Relaxed surfaces of MgSiO3 (C2/c)

Miller indices refer to the conventional cell with roughly a = 10.1 Å, b = 8.7 Å, c = 5.3 Å, beta = 112.6°. A slab's termination, or an adsorbate's site, needn't be the most stable one. Unless it was free, the lattice is the bulk crystal's, which may come from another functional.

A (110) slab (8 Mg, 24 O and 8 Si atoms), relaxed in r2SCAN:
40
Lattice="5.3094 0 0 1.9252 6.3731 0 0 0 26.719" pbc="T T F"
O 2.759 0.738 7.104
O 3.002 3.565 7.647
Mg 3.916 5.427 7.731
Si 2.86 1.992 8.052
O 2.305 6.05 8.608
O 1.359 2.161 8.878
Mg 1.528 4.265 8.896
O 4.01 1.718 9.252
O 5.023 5.017 9.297
Si 5.526 1.059 9.393
Si 5.018 4.857 10.889
O 0.334 0.894 10.983
O 6.518 4.142 11.029
O 3.827 3.788 11.308
Mg 3.924 1.564 11.666
O 4.938 6.122 11.894
Si 2.384 3.846 12.141
O 2.297 2.339 12.644
Mg 1.296 0.595 12.693
O 2.385 5.059 13.197
O 4.85 1.314 13.522
Mg 5.939 5.778 14.026
O 4.938 4.034 14.075
Si 4.851 2.527 14.578
O 2.297 0.251 14.825
Mg 3.31 4.809 15.053
O 3.408 2.585 15.411
O 0.717 2.231 15.69
O 6.901 5.479 15.736
Si 2.217 1.516 15.83
Si 1.709 5.314 17.326
O 2.212 1.356 17.422
O 3.224 4.655 17.467
Mg 5.706 2.108 17.823
O 5.875 4.212 17.841
O 4.93 0.323 18.111
Si 4.375 4.382 18.667
Mg 3.318 0.946 18.988
O 4.232 2.808 19.072
O 4.476 5.635 19.615

A (010) slab (12 Mg, 36 O and 12 Si atoms), relaxed in r2SCAN:
60
Lattice="5.3094 0 0 -1.459 9.2979 0 0 0 27.3608" pbc="T T F"
O 5.104 1.129 7.125
O 1.401 8.169 7.125
Mg 1.327 0 7.47
Si -0.285 1.967 8.463
O -0.447 3.569 8.519
O 1.643 5.729 8.519
Si 1.481 7.331 8.463
Mg 3.253 4.649 8.761
O 1.219 1.478 9.087
O -0.023 7.82 9.087
O 3.859 1.392 9.536
O 2.646 7.906 9.536
Si 2.403 1.926 10.126
Mg 0.598 4.649 10.102
Si 4.102 7.371 10.126
O 2.353 3.545 10.174
O 4.152 5.753 10.174
Mg 3.982 0 11.378
O 2.308 1.133 11.498
O -0.355 3.525 11.519
O 1.551 5.773 11.519
O -1.113 8.165 11.498
Mg 3.253 4.649 11.693
Mg 1.327 0 12.836
O 4.9 1.102 12.864
Si 4.88 2.714 12.884
Si 1.625 6.584 12.884
O 1.606 8.196 12.864
O 3.394 3.243 13.434
O 3.111 6.055 13.434
O 0.74 3.243 13.927
O 0.456 6.055 13.927
Mg 3.982 0 14.525
O 2.245 1.102 14.497
Si 2.225 2.714 14.477
Si -1.029 6.584 14.477
O -1.049 8.196 14.497
Mg 0.598 4.649 15.667
O 2.3 3.525 15.842
O 4.206 5.773 15.842
O 4.963 1.133 15.863
O 1.542 8.165 15.863
Mg 1.327 0 15.983
Si -0.251 1.926 17.235
O -0.302 3.545 17.187
O 1.498 5.753 17.187
Si 1.447 7.371 17.235
Mg 3.253 4.649 17.259
O 1.205 1.392 17.825
O -0.009 7.906 17.825
O 3.873 1.478 18.273
O 2.632 7.82 18.273
Mg 0.598 4.649 18.6
O 2.207 3.569 18.842
O 4.298 5.729 18.842
Si 2.37 1.967 18.898
Si 4.135 7.331 18.898
Mg 3.982 0 19.891
O 2.449 1.129 20.236
O -1.254 8.169 20.236
